Relaxed structures from a DFT study of Ti at the coincidence interface of Ru(0001) with Ta-terminated WC-type TaN(0001)

They can include metastable forms and reference structures, such as a clean host or a free molecule. Learned potentials proposed many of the starting structures, and made any amorphous part.

A periodic cell (N39Ru95Ta52Ti), relaxed in r2SCAN with the first 42 atoms held:
187
Lattice="10.8172 0 0 -5.4086 9.368 0 -5.4086 3.1227 23.8692" pbc="T T T"
Ru -0.046 1.542 0.071
Ru 8.016 1.461 0.108
Ru 2.66 1.69 0.108
Ru -1.348 3.868 0.1
Ru 1.404 4 0.096
Ru -2.651 6.147 0.096
Ru -0.004 6.244 0.089
Ru 5.537 6.213 0.108
Ru 2.725 6.268 0.1
Ru -4.056 8.632 0.071
Ru -1.39 8.596 0.1
Ru 1.235 8.585 0.096
Ru 4.089 8.559 0.071
Ru 5.303 1.584 0.248
Ru 6.787 3.802 0.248
Ru 4.124 3.978 0.248
N 0.848 2.87 20.222
N -6.237 6.509 20.219
N -3.352 7.193 20.222
N 2.492 8.669 20.222
N -5.413 9.367 20.196
N -2.526 10.082 20.219
N -7.475 11.509 20.219
N 3.747 3.616 20.254
N -4.156 4.309 20.254
N -1.231 5.017 20.259
N 1.672 5.795 20.259
N -0.453 7.92 20.259
N 0.396 10.807 20.254
Ta 5.404 3.121 21.706
Ta -2.441 3.787 21.707
Ta 0.52 4.522 21.709
Ta 3.342 5.363 21.707
Ta -4.619 5.99 21.709
Ta -1.757 6.651 21.709
Ta 1.225 7.559 21.709
Ta -6.657 8.221 21.673
Ta -3.798 8.862 21.673
Ta -0.914 9.583 21.707
Ta -8.734 10.367 21.709
Ta -5.783 11.017 21.673
Ta -2.886 11.743 21.709
Ru -0.005 4.676 2.217
Ru -1.36 7.028 2.219
Ru 1.354 7.025 2.22
Ru 4.097 7.021 2.247
Ru -5.413 9.365 2.24
Ru -1.383 2.304 2.254
Ru 1.318 2.347 2.262
Ru 6.751 2.296 2.321
Ru 4.017 2.366 2.326
Ru -2.696 4.66 2.273
Ru 2.71 4.701 2.267
Ru 5.448 4.697 2.324
Ru -4.04 7.044 2.263
Ru 2.709 9.334 2.259
Ru -2.728 9.406 2.252
Ru -0.028 9.362 2.266
Ru -0.002 6.242 4.342
Ru 8.117 1.536 4.375
Ru -0.014 1.556 4.374
Ru 2.683 1.568 4.385
Ru 5.388 1.552 4.398
Ru -1.354 3.886 4.356
Ru 1.342 3.905 4.361
Ru 4.053 3.907 4.399
Ru 6.767 3.89 4.425
Ru -2.704 6.248 4.354
Ru 2.707 6.247 4.363
Ru 5.425 6.259 4.377
Ru -4.057 8.593 4.372
Ru -1.364 8.587 4.362
Ru 1.347 8.572 4.36
Ru 4.061 8.575 4.371
Ru -1.375 2.33 6.537
Ru 1.331 2.337 6.541
Ru 6.762 2.326 6.524
Ru -2.71 4.694 6.512
Ru -0.018 4.67 6.501
Ru 2.694 4.668 6.526
Ru 5.406 4.688 6.524
Ru -4.053 7.032 6.54
Ru -1.355 7.04 6.503
Ru 1.363 7.01 6.504
Ru 4.069 7.015 6.532
Ru 2.711 9.349 6.539
Ru -5.411 9.363 6.534
Ru -2.709 9.379 6.534
Ru 0.009 9.363 6.525
Ru 4.054 2.338 6.55
Ru -1.392 3.879 8.612
Ru 1.306 3.89 8.626
Ru -0.008 6.237 8.573
Ru 2.737 6.207 8.618
Ru -2.695 6.298 8.629
Ru -1.343 8.623 8.622
Ru 1.378 8.553 8.621
Ru 5.402 1.544 8.665
Ru 8.116 1.511 8.674
Ru -0.036 1.55 8.659
Ru 2.679 1.579 8.67
Ru 4.04 3.881 8.668
Ti 6.752 3.892 8.712
Ru 5.442 6.266 8.668
Ru -4.053 8.613 8.658
Ru 4.075 8.559 8.659
Ru -0.145 4.728 10.674
Ru 1.373 6.891 10.675
Ru -1.254 7.103 10.676
Ru 4.105 2.346 10.829
Ru -1.441 2.356 10.809
Ru 1.243 2.391 10.818
Ru 2.661 4.593 10.76
Ru -2.766 4.773 10.813
Ru 4.094 6.949 10.809
Ru -3.972 7.085 10.814
Ru 2.706 9.244 10.82
Ru -5.413 9.369 10.845
Ru -2.671 9.435 10.818
Ru 0.088 9.356 10.768
Ru 6.75 2.341 10.866
Ru 5.323 4.658 10.894
Ta 2.517 2.368 13.071
Ta 5.401 3.138 13.102
Ta -2.426 3.793 13.086
Ta 0.524 4.534 13.075
Ta 3.33 5.376 13.073
Ta -4.609 6.01 13.088
Ta -1.746 6.651 13.084
Ta 1.214 7.556 13.083
Ta -6.662 8.223 13.088
Ta -3.798 8.863 13.093
Ta -0.91 9.578 13.073
Ta 2.083 10.368 13.071
Ta -5.777 11.019 13.088
N 3.748 3.619 14.532
N -4.153 4.313 14.537
N -1.224 5.021 14.534
N 1.665 5.801 14.533
N -0.452 7.915 14.532
N 0.396 10.808 14.536
N -2.068 2.143 14.561
N 0.851 2.869 14.557
N 4.577 6.512 14.563
N -3.352 7.194 14.564
N 2.492 8.673 14.56
N -5.414 9.368 14.576
N -2.526 10.079 14.561
Ta 2.496 2.408 15.955
Ta 5.405 3.122 15.958
Ta -2.493 3.835 15.958
Ta 0.422 4.567 15.952
Ta 3.328 5.295 15.954
Ta -4.577 5.999 15.96
Ta -1.669 6.716 15.955
Ta 1.237 7.452 15.954
Ta -6.664 8.171 15.961
Ta -3.751 8.883 15.962
Ta -0.848 9.607 15.954
Ta 2.069 10.328 15.956
Ta -5.823 11.05 15.96
N 0.836 2.89 17.391
N 3.743 3.61 17.393
N -4.16 4.317 17.395
N -1.245 5.04 17.394
N 1.661 5.773 17.394
N -6.244 6.484 17.392
N -3.329 7.196 17.393
N -0.427 7.923 17.395
N 2.482 8.65 17.392
N -5.413 9.368 17.388
N -2.5 10.091 17.391
N 0.405 10.807 17.394
N -7.494 11.528 17.391
Ta 5.405 3.122 18.834
Ta -2.493 3.835 18.83
Ta 0.421 4.568 18.834
Ta 3.327 5.293 18.829
Ta -4.577 5.998 18.828
Ta -1.668 6.715 18.834
Ta 1.236 7.451 18.834
Ta -6.664 8.169 18.815
Ta -3.75 8.882 18.815
Ta -0.846 9.604 18.829
Ta -8.748 10.328 18.826
Ta -5.824 11.05 18.814
Ta -2.913 11.776 18.826

A periodic cell (N39Ru95Ta52Ti), relaxed in r2SCAN with the first 42 atoms held:
187
Lattice="10.8172 0 0 -5.4086 9.368 0 -5.4086 3.1227 23.8692" pbc="T T T"
Ru -0.046 1.542 0.071
Ru 8.016 1.461 0.108
Ru 2.66 1.69 0.108
Ru -1.348 3.868 0.1
Ru 1.404 4 0.096
Ru -2.651 6.147 0.096
Ru -0.004 6.244 0.089
Ru 5.537 6.213 0.108
Ru 2.725 6.268 0.1
Ru -4.056 8.632 0.071
Ru -1.39 8.596 0.1
Ru 1.235 8.585 0.096
Ru 4.089 8.559 0.071
Ru 5.303 1.584 0.248
Ru 6.787 3.802 0.248
Ru 4.124 3.978 0.248
N 0.848 2.87 20.222
N -6.237 6.509 20.219
N -3.352 7.193 20.222
N 2.492 8.669 20.222
N -5.413 9.367 20.196
N -2.526 10.082 20.219
N -7.475 11.509 20.219
N 3.747 3.616 20.254
N -4.156 4.309 20.254
N -1.231 5.017 20.259
N 1.672 5.795 20.259
N -0.453 7.92 20.259
N 0.396 10.807 20.254
Ta 5.404 3.121 21.706
Ta -2.441 3.787 21.707
Ta 0.52 4.522 21.709
Ta 3.342 5.363 21.707
Ta -4.619 5.99 21.709
Ta -1.757 6.651 21.709
Ta 1.225 7.559 21.709
Ta -6.657 8.221 21.673
Ta -3.798 8.862 21.673
Ta -0.914 9.583 21.707
Ta -8.734 10.367 21.709
Ta -5.783 11.017 21.673
Ta -2.886 11.743 21.709
Ru -1.381 2.302 2.247
Ru -0.005 4.68 2.224
Ru -1.356 7.027 2.225
Ru 1.353 7.023 2.225
Ru 4.1 7.021 2.247
Ru -5.412 9.366 2.238
Ru -2.727 9.407 2.247
Ru 1.318 2.347 2.26
Ru 6.751 2.297 2.322
Ru 4.019 2.368 2.322
Ru -2.695 4.662 2.274
Ru 2.713 4.702 2.273
Ru 5.447 4.699 2.323
Ru -4.038 7.046 2.26
Ru 2.71 9.336 2.261
Ru -0.026 9.366 2.273
Ru 8.113 1.538 4.383
Ru -0.013 1.554 4.372
Ru 2.684 1.567 4.382
Ru 5.396 1.554 4.411
Ru -1.36 3.889 4.354
Ru 1.351 3.907 4.356
Ru 4.057 3.912 4.411
Ru 6.768 3.892 4.412
Ru -2.7 6.239 4.355
Ru -0.002 6.242 4.365
Ru 2.715 6.242 4.354
Ru 5.424 6.255 4.383
Ru -4.056 8.597 4.371
Ru -1.36 8.594 4.354
Ru 1.343 8.58 4.355
Ru 4.064 8.577 4.372
Ru -1.366 2.329 6.53
Ru 1.337 2.337 6.54
Ru 4.047 2.336 6.548
Ru 6.767 2.332 6.548
Ru -2.699 4.694 6.534
Ru -0.013 4.662 6.485
Ru 2.692 4.679 6.534
Ru 5.411 4.69 6.548
Ru -4.05 7.036 6.539
Ru -1.361 7.043 6.486
Ru 1.374 7.021 6.486
Ru 4.072 7.016 6.531
Ru -5.409 9.365 6.537
Ru -2.706 9.381 6.531
Ru 0.007 9.356 6.535
Ru 2.711 9.352 6.54
Ru -1.4 3.866 8.642
Ru 1.329 3.882 8.627
Ti 0.003 6.241 8.555
Ru 2.759 6.217 8.644
Ru -2.706 6.271 8.627
Ru -1.356 8.642 8.645
Ru 1.379 8.571 8.628
Ru 8.111 1.522 8.665
Ru -0.029 1.551 8.662
Ru 2.676 1.576 8.666
Ru 5.419 1.553 8.665
Ru 4.048 3.892 8.665
Ru 6.759 3.911 8.665
Ru 5.442 6.257 8.665
Ru -4.047 8.612 8.662
Ru 4.077 8.562 8.662
Ru -0.129 4.76 10.678
Ru 1.351 6.869 10.682
Ru -1.215 7.091 10.679
Ru -1.438 2.322 10.823
Ru 4.1 2.345 10.817
Ru 1.252 2.381 10.82
Ru 6.733 2.372 10.816
Ru 2.664 4.598 10.778
Ru 5.393 4.639 10.816
Ru -2.752 4.757 10.779
Ru 4.119 6.956 10.825
Ru -3.968 7.088 10.819
Ru 2.719 9.256 10.822
Ru -5.408 9.364 10.843
Ru -2.675 9.447 10.826
Ru 0.092 9.367 10.782
Ta 2.522 2.365 13.075
Ta 5.405 3.122 13.095
Ta -2.44 3.792 13.08
Ta 0.53 4.517 13.068
Ta 3.335 5.361 13.08
Ta -4.628 5.997 13.074
Ta -1.769 6.646 13.068
Ta 1.223 7.571 13.07
Ta -6.661 8.223 13.093
Ta -3.8 8.857 13.094
Ta -0.908 9.581 13.081
Ta 2.092 10.371 13.074
Ta -5.778 11.018 13.094
N 3.747 3.615 14.533
N -4.157 4.311 14.533
N -1.23 5.026 14.525
N 1.664 5.793 14.525
N -0.448 7.915 14.526
N 0.397 10.807 14.533
N -2.062 2.144 14.563
N 0.851 2.868 14.559
N 4.575 6.512 14.563
N -3.356 7.192 14.559
N 2.491 8.672 14.56
N -5.413 9.367 14.582
N -2.526 10.075 14.563
Ta 0.42 4.568 15.949
Ta -1.668 6.715 15.949
Ta 1.235 7.449 15.95
Ta 2.495 2.406 15.956
Ta 5.404 3.121 15.956
Ta -2.493 3.834 15.954
Ta 3.327 5.294 15.954
Ta -4.579 5.998 15.956
Ta -6.665 8.17 15.963
Ta -3.751 8.881 15.963
Ta -0.848 9.605 15.954
Ta 2.07 10.328 15.957
Ta -5.823 11.049 15.963
N 0.835 2.89 17.391
N 3.743 3.609 17.393
N -4.16 4.317 17.393
N -1.245 5.039 17.391
N 1.659 5.772 17.392
N -6.244 6.484 17.392
N -3.329 7.194 17.391
N -0.427 7.921 17.392
N 2.481 8.649 17.391
N -5.413 9.367 17.39
N -2.5 10.089 17.392
N 0.404 10.807 17.393
N -7.495 11.528 17.391
Ta 5.404 3.121 18.833
Ta -2.493 3.835 18.829
Ta 0.421 4.567 18.832
Ta 3.326 5.293 18.829
Ta -4.577 5.997 18.826
Ta -1.668 6.714 18.832
Ta 1.235 7.45 18.832
Ta -6.665 8.169 18.815
Ta -3.75 8.882 18.815
Ta -0.846 9.604 18.829
Ta -8.748 10.327 18.826
Ta -5.824 11.05 18.815
Ta -2.913 11.775 18.826

A periodic cell (N39Ru95Ta52Ti), relaxed in r2SCAN with the first 42 atoms held:
187
Lattice="10.8172 0 0 -5.4086 9.368 0 -5.4086 3.1227 23.8692" pbc="T T T"
Ru -0.046 1.542 0.071
Ru 8.016 1.461 0.108
Ru 2.66 1.69 0.108
Ru -1.348 3.868 0.1
Ru 1.404 4 0.096
Ru -2.651 6.147 0.096
Ru -0.004 6.244 0.089
Ru 5.537 6.213 0.108
Ru 2.725 6.268 0.1
Ru -4.056 8.632 0.071
Ru -1.39 8.596 0.1
Ru 1.235 8.585 0.096
Ru 4.089 8.559 0.071
Ru 5.303 1.584 0.248
Ru 6.787 3.802 0.248
Ru 4.124 3.978 0.248
N 0.848 2.87 20.222
N -6.237 6.509 20.219
N -3.352 7.193 20.222
N 2.492 8.669 20.222
N -5.413 9.367 20.196
N -2.526 10.082 20.219
N -7.475 11.509 20.219
N 3.747 3.616 20.254
N -4.156 4.309 20.254
N -1.231 5.017 20.259
N 1.672 5.795 20.259
N -0.453 7.92 20.259
N 0.396 10.807 20.254
Ta 5.404 3.121 21.706
Ta -2.441 3.787 21.707
Ta 0.52 4.522 21.709
Ta 3.342 5.363 21.707
Ta -4.619 5.99 21.709
Ta -1.757 6.651 21.709
Ta 1.225 7.559 21.709
Ta -6.657 8.221 21.673
Ta -3.798 8.862 21.673
Ta -0.914 9.583 21.707
Ta -8.734 10.367 21.709
Ta -5.783 11.017 21.673
Ta -2.886 11.743 21.709
Ru -1.389 2.308 2.248
Ru -0.012 4.68 2.219
Ru -1.367 7.032 2.219
Ru 1.347 7.029 2.22
Ru -5.419 9.37 2.235
Ru -2.733 9.411 2.249
Ru 6.743 2.3 2.321
Ru 1.312 2.352 2.26
Ru 4.01 2.371 2.32
Ru -2.702 4.665 2.267
Ru 2.704 4.705 2.269
Ru 5.438 4.703 2.32
Ru 4.088 7.024 2.257
Ru -4.047 7.051 2.26
Ru 2.701 9.339 2.261
Ru -0.034 9.368 2.269
Ru -0.019 6.247 4.34
Ru 8.099 1.546 4.377
Ru -0.024 1.565 4.364
Ru 2.671 1.573 4.381
Ru 5.381 1.56 4.406
Ru -1.368 3.897 4.359
Ru 1.329 3.911 4.358
Ru 4.044 3.918 4.41
Ru 6.754 3.896 4.404
Ru -2.711 6.25 4.357
Ru 2.696 6.253 4.365
Ru 5.408 6.261 4.381
Ru -4.068 8.601 4.371
Ru -1.376 8.596 4.365
Ru 1.335 8.581 4.359
Ru 4.048 8.584 4.371
Ru -1.385 2.339 6.527
Ru 1.316 2.348 6.536
Ru 6.743 2.343 6.543
Ru -2.729 4.7 6.519
Ru -0.04 4.679 6.503
Ru 2.681 4.674 6.515
Ru 5.382 4.689 6.532
Ru 1.339 7.029 6.492
Ru 4.045 7.027 6.54
Ru -4.067 7.056 6.523
Ru -1.375 7.051 6.499
Ru -5.416 9.378 6.516
Ru -2.728 9.391 6.54
Ru -0.006 9.373 6.529
Ru 2.684 9.361 6.526
Ru 4.032 2.348 6.552
Ru -1.422 3.897 8.623
Ru 1.287 3.9 8.62
Ru -0.033 6.249 8.559
Ru 2.691 6.211 8.613
Ru -2.727 6.293 8.616
Ru 5.424 6.26 8.637
Ru -1.36 8.636 8.619
Ru 1.367 8.56 8.632
Ru 4.064 8.595 8.631
Ru 8.085 1.533 8.653
Ru -0.048 1.558 8.65
Ru 2.656 1.594 8.666
Ru 5.396 1.565 8.667
Ru 4.026 3.917 8.683
Ru 6.729 3.917 8.655
Ru -4.084 8.622 8.669
Ru -0.147 4.734 10.682
Ru 1.314 6.898 10.677
Ti 4.059 6.938 10.689
Ru -1.304 7.113 10.659
Ru -1.459 2.333 10.809
Ru 1.21 2.398 10.823
Ru 4.079 2.368 10.818
Ru 6.711 2.369 10.827
Ru 2.616 4.574 10.805
Ru 5.396 4.636 10.835
Ru -2.797 4.772 10.761
Ru 2.696 9.268 10.809
Ru -5.409 9.399 10.846
Ru 0.079 9.358 10.769
Ru -2.689 9.456 10.812
Ru -3.968 7.116 10.853
Ta 2.525 2.353 13.073
Ta 5.408 3.114 13.103
Ta -2.422 3.79 13.066
Ta 0.53 4.528 13.081
Ta 3.363 5.353 13.094
Ta -4.622 5.979 13.081
Ta -1.732 6.637 13.078
Ta 1.256 7.566 13.073
Ta -6.631 8.219 13.123
Ta -3.786 8.854 13.1
Ta -0.905 9.571 13.074
Ta 2.101 10.367 13.077
Ta -5.769 11.025 13.093
N 3.753 3.607 14.539
N -4.148 4.301 14.536
N -1.213 5.016 14.531
N 1.679 5.796 14.531
N -0.436 7.91 14.523
N 0.406 10.801 14.537
N -2.053 2.144 14.562
N 0.86 2.866 14.56
N 4.592 6.504 14.583
N -3.339 7.184 14.56
N 2.51 8.673 14.563
N -5.4 9.366 14.581
N -2.517 10.07 14.565
Ta 2.504 2.402 15.957
Ta 5.412 3.116 15.959
Ta -2.485 3.83 15.953
Ta 0.43 4.565 15.953
Ta 3.336 5.291 15.962
Ta -4.567 5.993 15.962
Ta -1.66 6.712 15.951
Ta 1.246 7.448 15.953
Ta -6.654 8.166 15.969
Ta -3.741 8.876 15.966
Ta -0.838 9.6 15.954
Ta 2.079 10.326 15.957
Ta -5.814 11.047 15.963
N 0.842 2.888 17.392
N 3.748 3.606 17.396
N -4.153 4.313 17.395
N -1.239 5.036 17.393
N 1.666 5.77 17.395
N -6.237 6.482 17.397
N -3.321 7.191 17.393
N -0.421 7.92 17.393
N 2.488 8.647 17.393
N -5.406 9.365 17.391
N -2.494 10.086 17.392
N 0.41 10.804 17.395
N -7.489 11.526 17.391
Ta 5.408 3.12 18.834
Ta -2.49 3.834 18.829
Ta 0.424 4.566 18.834
Ta 3.33 5.292 18.831
Ta -4.573 5.996 18.829
Ta -1.665 6.713 18.833
Ta 1.239 7.449 18.834
Ta -6.661 8.168 18.818
Ta -3.746 8.88 18.816
Ta -0.843 9.602 18.829
Ta -8.745 10.326 18.827
Ta -5.821 11.048 18.816
Ta -2.91 11.774 18.827

A slab (N39Ru95Ta52Ti), relaxed in r2SCAN with the first 42 atoms held:
187
Lattice="10.8172 0 0 -5.4086 9.368 0 0 0 34.49" pbc="T T F"
N 2.883 0.714 13.628
N 8.751 2.142 13.628
N 0.848 2.871 13.631
N 4.58 6.51 13.628
N -3.352 7.194 13.631
N 2.492 8.67 13.631
N 5.404 9.367 13.605
N 5.805 1.44 13.663
N 3.747 3.616 13.663
N 6.661 4.31 13.663
N -1.231 5.018 13.668
N 1.672 5.795 13.668
N -0.453 7.921 13.668
Ta 4.495 0.215 15.116
Ta 7.492 1 15.118
Ta -0.374 1.65 15.082
Ta 2.523 2.375 15.118
Ta 5.404 3.122 15.115
Ta 8.376 3.787 15.116
Ta 0.52 4.523 15.118
Ta 3.342 5.363 15.116
Ta 6.198 5.991 15.118
Ta -1.757 6.651 15.118
Ta 1.225 7.56 15.118
Ta 4.16 8.221 15.082
Ta -3.798 8.863 15.082
Ru 4.09 2.314 17.349
Ru 6.762 2.387 17.349
Ru 5.362 4.665 17.349
Ru 2.726 0.024 17.378
Ru 1.235 2.34 17.374
Ru 9.427 2.351 17.378
Ru 2.607 4.584 17.386
Ru -2.748 4.813 17.386
Ru 4.06 6.991 17.378
Ru -4.005 7.124 17.374
Ru 0.128 9.337 17.386
Ru 2.757 9.27 17.374
Ru 5.404 9.367 17.368
Ru -0.106 4.707 17.526
Ru 1.378 6.925 17.526
Ru -1.285 7.102 17.526
Ta 4.573 0.239 6.505
Ta 7.483 0.96 6.504
Ta -0.42 1.682 6.5
Ta 2.493 2.402 6.504
Ta 5.405 3.122 6.507
Ta 8.317 3.843 6.505
Ta 0.412 4.564 6.506
Ta 3.324 5.283 6.505
Ta 6.237 6.003 6.504
Ta -1.667 6.724 6.506
Ta 1.243 7.445 6.506
Ta 4.156 8.165 6.5
Ta -3.747 8.886 6.5
N 10.813 -0.001 7.963
N 2.909 0.721 7.968
N 5.819 1.441 7.972
N 8.732 2.162 7.968
N 0.829 2.884 7.968
N 3.741 3.603 7.972
N 6.653 4.322 7.972
N -1.252 5.043 7.972
N 1.66 5.765 7.972
N 4.573 6.484 7.968
N -3.332 7.203 7.968
N -0.421 7.926 7.972
N 2.49 8.647 7.968
Ta 4.571 0.239 9.365
Ta 7.483 0.96 9.362
Ta -0.419 1.681 9.356
Ta 2.493 2.403 9.362
Ta 5.404 3.122 9.367
Ta 8.318 3.841 9.365
Ta 0.413 4.564 9.366
Ta 3.325 5.285 9.365
Ta 6.238 6.003 9.362
Ta -1.668 6.723 9.366
Ta 1.242 7.446 9.366
Ta 4.155 8.167 9.356
Ta -3.748 8.886 9.356
N 10.813 -0.001 10.786
N 2.908 0.721 10.797
N 5.816 1.44 10.806
N 8.732 2.16 10.797
N 0.832 2.886 10.798
N 3.742 3.606 10.806
N 6.655 4.32 10.806
N -1.249 5.042 10.807
N 1.66 5.768 10.807
N 4.574 6.484 10.797
N -3.33 7.2 10.798
N -0.423 7.924 10.807
N 2.486 8.648 10.798
Ta 4.564 0.237 12.241
Ta 7.479 0.96 12.236
Ta -0.416 1.681 12.221
Ta 2.495 2.406 12.236
Ta 5.404 3.122 12.245
Ta 8.323 3.837 12.241
Ta 0.419 4.567 12.245
Ta 3.326 5.293 12.241
Ta 6.24 6 12.236
Ta -1.669 6.717 12.245
Ta 1.237 7.451 12.246
Ta 4.154 8.169 12.221
Ta -3.75 8.883 12.221
Ru 1.352 0.782 19.501
Ru 4.094 0.775 19.526
Ru 6.781 0.801 19.532
Ru 9.457 0.783 19.499
Ru -0.029 3.122 19.547
Ru 2.704 3.092 19.549
Ru 5.403 3.125 19.514
Ru 8.091 3.162 19.526
Ru 4.026 5.43 19.526
Ru 6.725 5.476 19.536
Ru -2.699 7.83 19.548
Ru 2.713 7.787 19.547
Ru 5.403 7.803 19.501
Ru 1.34 5.42 19.599
Ru -1.393 5.492 19.598
Ru 0.034 7.822 19.597
Ru 2.702 0.01 21.647
Ru 5.417 0.013 21.65
Ru 8.118 0 21.639
Ru 1.343 2.332 21.639
Ru 4.057 2.337 21.64
Ru 6.759 2.348 21.637
Ru 9.449 2.34 21.638
Ru 5.398 4.682 21.648
Ru 4.061 7.019 21.637
Ru 6.752 7.034 21.642
Ru 5.405 9.365 21.618
Ru -0.017 4.677 21.684
Ru 2.707 4.664 21.653
Ru 8.088 4.687 21.656
Ru -1.357 7.039 21.681
Ru 1.357 7.019 21.674
Ru 1.35 0.777 23.79
Ru 4.047 0.779 23.795
Ru 6.76 0.783 23.803
Ru 9.463 0.781 23.794
Ru -0.006 3.122 23.793
Ru 2.698 3.119 23.821
Ru 5.402 3.129 23.786
Ru 8.108 3.127 23.803
Ru -1.361 5.464 23.814
Ru 1.345 5.458 23.797
Ru 4.054 5.46 23.794
Ru 6.751 5.467 23.813
Ru -2.714 7.812 23.809
Ru -0.006 7.81 23.805
Ru 2.703 7.808 23.798
Ru 5.403 7.809 23.797
Ru 5.402 0 25.932
Ru 1.355 2.346 25.944
Ru 4.044 2.349 25.944
Ru 6.755 2.343 25.931
Ru 9.457 2.34 25.932
Ru 2.7 4.672 25.945
Ru 8.105 4.683 25.948
Ru 1.346 7.027 25.935
Ru 4.054 7.027 25.932
Ru 6.756 7.027 25.946
Ru 2.7 9.367 25.932
Ru 5.402 9.366 25.933
Ru 2.698 0.009 25.958
Ru 0.001 4.678 25.962
Ru 5.397 4.678 25.957
Ru -1.36 7.027 25.951
Ru 1.318 0.733 27.992
Ru 4.081 0.733 27.993
Ru 6.739 0.79 27.975
Ru 9.474 0.789 27.974
Ru -0.064 3.122 27.991
Ru 5.461 3.122 27.994
Ru 8.106 3.124 27.991
Ru -1.341 5.455 27.998
Ru 1.32 5.513 27.992
Ru 4.081 5.511 27.992
Ru 6.738 5.452 28.003
Ru -2.708 7.831 28
Ru -0.004 7.806 27.99
Ru 2.7 7.788 27.973
Ru 5.408 7.804 27.99
Ti 2.7 3.123 28.076
